Relaxed surfaces of GaMnN2 (Pna21)

Miller indices refer to the conventional cell with roughly a = 5.5 Å, b = 6.4 Å, c = 5.2 Å. A slab's termination, or an adsorbate's site, needn't be the most stable one. Unless it was free, the lattice is the bulk crystal's, which may come from another functional.

A (120) slab (32 Ga, 32 Mn and 64 N atoms), relaxed in r2SCAN with the first 64 atoms held:
128
Lattice="10.267 0 0 -5.026 12.7611 0 0 0 23.7284" pbc="T T F"
N -0.551 2.516 9.951
N 4.582 2.516 9.951
Mn 2.66 2.605 9.981
Mn 7.794 2.605 9.981
N -0.501 5.714 9.961
N 4.632 5.714 9.961
Ga 2.687 5.753 9.972
Ga 7.82 5.753 9.972
Ga -2.423 8.948 9.986
N -0.453 8.949 10
Ga 2.711 8.948 9.986
N 4.68 8.949 10
Mn -2.415 12.148 9.974
N -0.444 12.147 10
Mn 2.718 12.148 9.974
N 4.689 12.147 10
Ga 0.09 0.98 10.936
N 2.06 0.991 10.943
Ga 5.224 0.98 10.936
N 7.193 0.991 10.943
Mn 0.098 4.155 10.938
Mn 5.231 4.155 10.938
N 2.069 7.354 10.874
N 7.203 7.354 10.874
N -3.014 10.55 10.885
Ga 0.174 10.54 10.924
N 2.119 10.55 10.885
Ga 5.307 10.54 10.924
N 2.069 4.178 10.95
N 7.202 4.178 10.95
Mn 0.147 7.338 10.966
Mn 5.281 7.338 10.966
N 4.632 1.015 12.772
N 9.766 1.015 12.772
Ga 2.687 1.054 12.783
Ga 7.82 1.054 12.783
Ga 2.711 4.249 12.798
Ga 7.844 4.249 12.798
N -0.453 4.251 12.811
N 4.68 4.251 12.811
Mn -2.415 7.449 12.785
N -0.444 7.449 12.811
Mn 2.718 7.449 12.785
N 4.689 7.449 12.811
N -0.444 10.579 12.762
N 4.69 10.579 12.762
Mn -2.366 10.667 12.792
Mn 2.768 10.667 12.792
N 2.069 2.655 13.685
N 7.203 2.655 13.685
Ga 0.174 5.842 13.736
Ga 5.307 5.842 13.736
N 2.119 5.851 13.697
N 7.253 5.851 13.697
Ga 0.198 9.043 13.747
Ga 5.331 9.043 13.747
Mn 0.205 12.217 13.749
Mn 5.339 12.217 13.749
Mn 0.147 2.64 13.777
Mn 5.281 2.64 13.777
N -2.966 9.054 13.755
N 2.167 9.054 13.755
N -2.957 12.241 13.762
N 2.176 12.241 13.762
N -0.62 4.176 7.242
N 4.514 4.176 7.242
N 4.591 0.903 7.319
N 9.725 0.903 7.319
Mn 2.7 4.127 7.289
Mn 7.833 4.127 7.289
Mn -2.365 7.354 7.29
Mn 2.769 7.354 7.29
N -0.439 7.447 7.427
N 4.694 7.447 7.427
N -0.471 10.38 7.439
N 4.662 10.38 7.439
Ga 2.756 0.94 7.462
Ga 7.889 0.94 7.462
Ga -2.321 10.514 7.518
Ga 2.812 10.514 7.518
N -3.124 12.114 7.913
N 2.01 12.114 7.913
N 1.975 2.516 8.018
N 7.109 2.516 8.018
Ga 0.04 2.56 8.066
Ga 5.173 2.56 8.066
Ga 0.116 5.704 8.118
N 2.06 5.716 8.114
Ga 5.25 5.704 8.118
N 7.194 5.716 8.114
N -3.177 8.966 8.137
N 1.956 8.966 8.137
Mn 0.093 12.096 8.134
Mn 5.226 12.096 8.134
Mn 0.099 8.891 8.209
Mn 5.233 8.891 8.209
Mn 2.581 2.721 15.502
Mn 7.714 2.721 15.502
N -0.585 5.797 15.531
N 4.549 5.797 15.531
Mn 2.693 5.904 15.523
Mn 7.826 5.904 15.523
N -0.687 2.696 15.65
N 4.447 2.696 15.65
N -0.43 9.001 15.614
N 4.704 9.001 15.614
Ga -2.392 9.069 15.618
Ga 2.742 9.069 15.618
Ga -2.401 12.241 15.683
Ga 2.732 12.241 15.683
N -0.459 12.23 15.799
N 4.675 12.23 15.799
N 2.039 4.287 16.149
N 7.172 4.287 16.149
Ga 0.166 1.107 16.223
Ga 5.3 1.107 16.223
N 2.016 1.189 16.332
N 7.149 1.189 16.332
N 2.109 7.377 16.335
N 7.243 7.377 16.335
Ga 0.104 4.271 16.512
Ga 5.237 4.271 16.512
Mn 0.213 7.368 16.463
Mn 5.347 7.368 16.463
N -3.106 10.635 16.459
Mn 0.211 10.57 16.486
N 2.027 10.635 16.459
Mn 5.345 10.57 16.486

A (011) slab (24 Ga, 24 Mn and 48 N atoms), relaxed in r2SCAN with the first 40 atoms held:
96
Lattice="8.2576 0 0 0 10.9507 0 0 0 25.9984" pbc="T T F"
Ga 5.506 0.444 10.712
Ga 1.377 2.293 10.712
Ga 5.506 5.92 10.712
Ga 1.377 7.769 10.712
N 3.002 3.207 11.213
N 7.13 5.007 11.213
N 3.002 8.682 11.213
N 7.13 10.482 11.213
Mn 6.796 3.167 11.712
Mn 2.667 5.046 11.712
Mn 6.796 8.642 11.712
Mn 2.667 10.521 11.712
N 4.317 0.45 12.282
N 0.188 2.288 12.282
N 4.317 5.925 12.282
N 0.188 7.763 12.282
Mn 8.082 0.409 12.76
Mn 3.953 2.328 12.76
Mn 8.082 5.885 12.76
Mn 3.953 7.804 12.76
N 5.614 3.181 13.289
N 1.486 5.032 13.289
N 5.614 8.656 13.289
N 1.486 10.507 13.289
Ga 1.084 3.179 13.76
Ga 5.213 5.034 13.76
Ga 1.084 8.654 13.76
Ga 5.213 10.51 13.76
N 6.856 0.47 14.242
N 2.727 2.268 14.242
N 6.856 5.945 14.242
N 2.727 7.743 14.242
Ga 2.381 0.444 14.785
Ga 6.51 2.293 14.785
Ga 2.381 5.92 14.785
Ga 6.51 7.769 14.785
N 8.135 3.207 15.286
N 4.006 5.007 15.286
N 8.135 8.682 15.286
N 4.006 10.482 15.286
N 6.431 3.143 7.498
N 2.302 5.071 7.498
N 6.43 8.618 7.498
N 2.302 10.546 7.498
Mn 1.797 3.263 7.791
Mn 5.925 4.95 7.79
Mn 1.797 8.738 7.79
Mn 5.926 10.425 7.791
N 7.358 0.588 8.314
N 3.23 2.15 8.314
N 7.358 6.064 8.314
N 3.23 7.625 8.314
Mn 2.965 0.461 8.692
Mn 7.094 2.276 8.692
Mn 2.965 5.937 8.692
Mn 7.094 7.752 8.692
N 0.427 3.175 9.219
N 4.555 5.038 9.219
N 0.427 8.65 9.219
N 4.555 10.513 9.219
Ga 4.215 3.156 9.683
Ga 0.086 5.057 9.683
Ga 4.215 8.632 9.683
Ga 0.086 10.532 9.683
N 1.759 0.465 10.129
N 5.888 2.272 10.129
N 1.759 5.941 10.129
N 5.888 7.748 10.129
Mn 3.617 3.152 15.781
Mn 7.746 5.061 15.781
Mn 3.617 8.628 15.781
Mn 7.746 10.536 15.781
N 1.17 0.584 16.337
N 5.298 2.154 16.337
N 1.17 6.059 16.337
N 5.298 7.629 16.337
Mn 4.907 0.326 16.827
Mn 0.778 2.412 16.827
Mn 4.907 5.801 16.827
Mn 0.778 7.888 16.827
N 2.37 3.214 17.433
N 6.499 4.999 17.433
N 2.37 8.69 17.433
N 6.499 10.474 17.433
Ga 6.14 3.124 17.882
Ga 2.011 5.089 17.882
Ga 6.14 8.6 17.882
Ga 2.011 10.564 17.882
N 3.683 0.494 18.133
N 7.811 2.244 18.133
N 3.683 5.969 18.133
N 7.811 7.719 18.133
Ga 7.95 0.363 18.501
Ga 3.821 2.375 18.501
Ga 7.95 5.838 18.501
Ga 3.822 7.85 18.501
